Relaxed structures from a DFT study of interstitial O in amorphous In-Ga-Zn oxide (In:Ga:Zn = 1:4:1)

They can include metastable forms and reference structures, such as a clean host or a free molecule. Learned potentials proposed many of the starting structures, and made any amorphous part.

A periodic cell (Ga48In12O103Zn12, charge -2), relaxed in HSE06:
175
Lattice="12.9088 0 0 0 12.9088 0 0 0 12.9088" pbc="T T T"
In 1.294 0.274 0.227
O 8.125 1.253 0.276
O 10.92 9.298 0.369
O 4.839 10.88 0.454
O 6.673 5.926 0.639
Ga 7.107 4.058 0.658
O 12.647 4.108 0.726
O 12.539 1.419 0.792
Ga 6.242 9.781 0.854
Ga 1.054 5.342 1.118
O 7.846 10.718 1.139
Ga 4.506 12.579 1.122
Zn 10.99 0.262 1.175
O 12.883 11.547 1.159
O 10.157 2.167 1.31
Ga 8.979 6.486 1.288
O 4.225 7.148 1.439
O 2.714 12.344 1.435
In 11.918 7.85 1.541
O 3.804 2.439 1.647
O 8.652 4.734 1.748
O 2.426 9.607 1.865
O 6.861 2.752 1.968
Ga 8.511 1.712 2.137
Ga 11.886 2.862 2.118
O 2.468 4.728 2.095
Ga 6.091 7.074 2.093
O 7.839 7.707 2.09
O 0.59 6.713 2.219
O 5.602 8.968 2.422
O 10.32 6.999 2.468
Ga 0.867 10.506 2.462
O 4.981 0.191 2.791
Ga 2.462 3.047 2.837
O 9.295 12.815 2.754
Ga 3.725 8.828 2.889
Ga 8.439 11.103 2.931
Zn 3.738 5.742 2.989
O 0.58 3.196 3.107
O 12.805 9.063 3.051
In 5.264 2.308 3.172
O 11.07 4.083 3.3
Ga 9.289 4.29 3.42
O 11.833 1.235 3.482
O 5.597 6.083 3.548
Zn 2.945 12.7 3.551
O 8.74 2.532 3.827
O 2.895 7.385 3.803
O 9.46 9.915 3.829
O 2.216 1.497 3.898
Ga 0.879 7.609 3.857
O 1.401 11.495 3.874
In 9.024 7.845 3.952
O 6.993 11.152 4.041
O 3.958 3.746 4.082
Ga 10.569 0.162 4.217
Zn 12.601 4.516 4.4
O 4.173 9.898 4.394
Ga 0.469 1.686 4.491
O 8.694 5.654 4.548
Zn 6.133 9.469 4.455
Zn 5.781 12.483 4.468
O 11.46 11.529 4.603
O 12.754 6.355 4.842
O 6.132 1.469 4.986
O 7.204 7.973 5.054
Ga 6.07 6.516 5.292
Ga 0.364 11.42 5.408
O 4.054 12.593 5.402
O 10.442 8.253 5.519
O 1.368 8.405 5.498
Ga 10.602 10.119 5.525
O 9.626 0.521 5.744
In 8.027 1.848 5.731
O 0.207 3.091 5.679
Ga 2.969 7.473 5.78
O 0.393 0.325 5.931
Ga 3.924 4.317 5.864
Ga 3.576 10.859 5.868
Ga 11.669 7.066 6.102
O 4.782 7.617 6.065
O 5.653 4.912 6.226
O 2.666 5.654 6.203
Ga 8.901 5.333 6.332
Zn 4.466 1.31 6.522
O 12.353 10.188 6.513
O 1.905 10.87 6.542
O 8.262 3.638 6.634
O 3.139 2.895 6.744
O 10.634 5.643 6.72
O 9.527 10.821 6.94
Ga 1.362 3.323 7.052
O 4.846 10.372 7.125
Ga 0.98 9.343 7.224
O 7.654 6.015 7.541
Ga 9.877 12.586 7.462
O 5.846 2.424 7.619
Zn 5.335 8.541 7.648
Ga 0.268 0.403 7.737
Ga 6.722 4.124 7.728
O 12.485 7.577 7.725
O 2.469 8.111 7.67
O 0.432 4.652 7.927
O 8.597 0.989 8.086
In 1.541 6.314 8.108
Zn 11.409 4.726 8.188
O 11.481 0.099 8.309
O 4.384 0.287 8.431
O 0.93 2.06 8.379
Ga 5.072 11.474 8.592
O 11.009 2.93 8.702
In 8.614 10.053 8.744
O 6.909 11.538 8.748
O 9.489 8.085 8.757
O 6.978 8.706 8.881
Ga 7.935 7.082 8.994
O 1.422 12.557 8.956
Ga 9.304 2.402 9.109
Ga 11.211 7.53 9.088
Ga 5.249 1.825 9.235
O 8.076 3.706 9.243
O 1.19 9.769 9.205
O 5.728 4.526 9.339
O 2.896 5.19 9.287
O 4.689 7.613 9.29
O 9.453 11.825 9.446
Zn 2.598 0.999 9.522
Ga 12.581 2.679 9.63
Ga 4.517 5.824 9.723
O 11.012 5.835 9.74
In 2.917 8.722 9.719
Ga 7.853 12.839 9.676
O 4.378 10.361 9.901
O 1.289 7.156 10.175
Ga 1.012 11.283 10.187
O 6.68 1.321 10.291
O 3.811 2.194 10.31
Zn 5.788 9.203 10.47
In 11.003 12.852 10.494
O 7.437 6.223 10.574
O 11.517 8.447 10.645
O 9.419 1.371 10.697
Ga 7.064 4.199 10.707
O 0.258 3.98 10.804
Zn 1.696 5.205 10.788
O 12.556 1.325 10.884
O 12.26 11.303 10.949
O 8.873 9.67 11.274
Ga 0.252 7.958 11.442
O 7.477 12.087 11.485
O 4.756 6.161 11.553
O 2.051 11.82 11.646
In 11.162 5.302 11.747
O 10.969 3.299 11.837
O 3.273 8.549 11.819
Ga 10.075 8.452 11.848
Ga 6.434 6.825 11.979
Ga 6.745 0.772 12.089
O 8.313 3.9 12.112
O 5.833 3.568 12.151
Ga 9.446 2.422 12.345
Ga 12.885 2.744 12.296
O 6.326 8.64 12.265
O 1.87 2.158 12.428
In 3.947 2.587 12.441
Ga 8.747 11.136 12.401
O 9.627 6.758 12.471
O 0.683 9.41 12.459
O 2.139 5.755 12.563
O 12.426 6.716 12.619
O 10.392 11.987 12.648
O 5.042 0.749 12.675
Ga 3.509 6.937 12.689
Ga 12.082 10.614 12.659
In 2.787 10.27 12.836

A periodic cell (Ga48In12O102Zn12), relaxed in r2SCAN:
174
Lattice="12.9088 0 0 0 12.9088 0 0 0 12.9088" pbc="T T T"
In 2.803 10.18 0.03
O 1.979 2.155 0.058
In 1.21 0.142 0.256
O 8.104 1.4 0.264
O 10.771 9.351 0.372
O 4.864 10.865 0.484
O 12.417 1.262 0.74
Ga 7.28 4.087 0.66
O 6.795 5.924 0.668
Ga 6.23 9.708 0.922
O 0.058 3.722 1.03
Zn 10.846 0.15 1.125
Ga 0.773 5.472 1.118
O 7.825 10.703 1.117
Ga 4.504 12.571 1.077
O 12.816 11.48 1.166
O 10.121 2.161 1.307
Ga 8.875 6.58 1.339
O 2.716 12.25 1.407
O 3.95 3.224 1.498
O 4.199 6.714 1.527
In 11.853 8.031 1.604
O 8.848 4.76 1.733
Ga 2.136 2.968 1.881
O 6.902 2.861 2.026
O 2.367 9.56 1.972
Ga 11.728 2.71 2.085
Ga 8.481 1.793 2.174
O 0.604 6.952 2.159
Ga 5.996 6.974 2.182
O 7.722 7.76 2.177
O 5.435 8.861 2.407
O 10.273 7.087 2.469
Ga 0.841 10.547 2.51
O 4.779 0.487 2.706
O 1.723 4.63 2.676
O 9.319 12.848 2.711
Ga 8.407 11.134 2.902
O 1.785 1.627 3.15
Zn 3.553 5.52 3.067
Ga 3.655 8.87 3.068
In 5.192 2.589 3.154
O 11.373 4.127 3.241
O 12.724 9.186 3.195
Ga 9.544 4.372 3.418
Zn 2.868 12.883 3.442
O 11.855 1.362 3.502
O 5.597 6.033 3.676
O 8.941 2.604 3.824
O 6.838 11.22 3.839
O 2.873 7.347 3.853
Ga 0.883 7.734 3.884
O 9.411 9.994 3.877
O 1.384 11.635 3.86
In 8.998 7.901 4.003
Zn 0.176 4.698 4.097
Ga 10.562 0.22 4.2
O 3.977 3.882 4.181
Zn 5.691 12.618 4.295
O 4.178 10.019 4.434
Ga 0.51 1.604 4.498
O 8.865 5.704 4.526
Zn 6.118 9.522 4.476
O 11.474 11.604 4.612
O 12.792 6.441 4.815
O 6.158 1.54 4.889
O 7.186 8.053 5.119
O 0.553 3.218 5.344
O 3.956 12.751 5.303
Ga 6.038 6.59 5.367
Ga 0.37 11.422 5.404
O 10.463 8.294 5.535
O 1.417 8.519 5.527
Ga 10.608 10.165 5.539
O 9.639 0.564 5.734
In 8.039 1.907 5.693
O 0.472 0.373 5.9
Ga 3.958 4.371 5.945
Ga 2.936 7.466 5.853
Ga 3.556 11.003 5.881
Ga 11.689 7.083 6.105
O 4.742 7.707 6.101
Ga 8.946 5.383 6.321
O 2.624 5.65 6.284
O 5.641 5.017 6.368
Zn 4.558 1.372 6.481
O 12.355 10.227 6.535
O 8.296 3.693 6.601
O 1.884 10.963 6.579
O 3.212 2.899 6.793
O 10.667 5.682 6.77
O 9.513 10.856 6.938
Ga 1.423 3.357 6.964
O 4.789 10.474 7.157
Ga 1.001 9.378 7.268
O 7.687 6.058 7.525
Ga 9.883 12.613 7.462
O 5.925 2.44 7.561
Ga 0.317 0.345 7.73
Ga 6.778 4.168 7.712
O 2.445 8.085 7.739
Zn 5.265 8.622 7.697
O 12.494 7.568 7.765
O 0.423 4.578 7.916
O 8.618 1.036 8.077
Zn 11.401 4.689 8.195
In 1.498 6.281 8.183
O 11.525 0.067 8.287
O 0.993 2.028 8.262
O 4.392 0.371 8.452
O 11.104 2.89 8.735
Ga 5.029 11.521 8.662
O 9.49 8.121 8.809
In 8.588 10.098 8.755
O 6.873 11.578 8.763
O 6.945 8.744 8.867
Ga 7.917 7.133 8.975
O 1.459 12.55 8.989
Ga 9.367 2.419 9.091
Ga 11.194 7.501 9.11
Ga 5.264 1.986 9.209
O 8.196 3.784 9.21
O 1.191 9.735 9.236
O 2.906 5.179 9.334
Zn 2.665 1.041 9.385
O 5.744 4.422 9.36
O 4.701 7.592 9.356
O 9.435 11.891 9.44
Ga 12.722 2.632 9.598
Ga 4.555 5.781 9.732
Ga 7.818 12.897 9.652
O 10.974 5.787 9.75
In 2.893 8.652 9.818
O 4.358 10.338 9.95
O 6.699 1.436 10.248
Ga 1.03 11.26 10.195
O 3.788 2.275 10.316
O 1.252 7.065 10.307
O 7.4 6.235 10.544
Zn 5.806 9.205 10.499
In 11.023 12.832 10.499
O 9.495 1.438 10.709
Ga 7.183 4.23 10.677
O 11.473 8.321 10.749
O 12.647 1.267 10.894
O 0.528 3.747 10.857
Zn 1.757 5.154 10.881
O 12.263 11.236 10.949
O 8.764 9.737 11.183
O 7.418 12.211 11.477
O 4.756 6.026 11.601
Ga 0.151 7.746 11.592
In 10.68 5.329 11.746
O 2.012 11.689 11.715
Ga 9.948 8.535 11.819
O 3.234 8.417 11.948
O 11.094 3.354 11.996
Ga 6.418 6.79 12.002
Ga 6.729 0.936 12.062
O 6.105 3.485 12.115
O 8.56 4.07 12.063
Ga 9.514 2.436 12.33
Ga 12.873 2.673 12.318
O 6.29 8.6 12.296
In 4.08 2.714 12.369
Ga 8.642 11.182 12.353
O 9.431 6.888 12.481
Ga 12.063 10.532 12.638
O 10.313 11.982 12.553
O 5.027 0.832 12.696
O 12.324 6.402 12.74
O 0.544 9.193 12.653
O 2.147 5.523 12.75
Ga 3.5 6.77 12.775
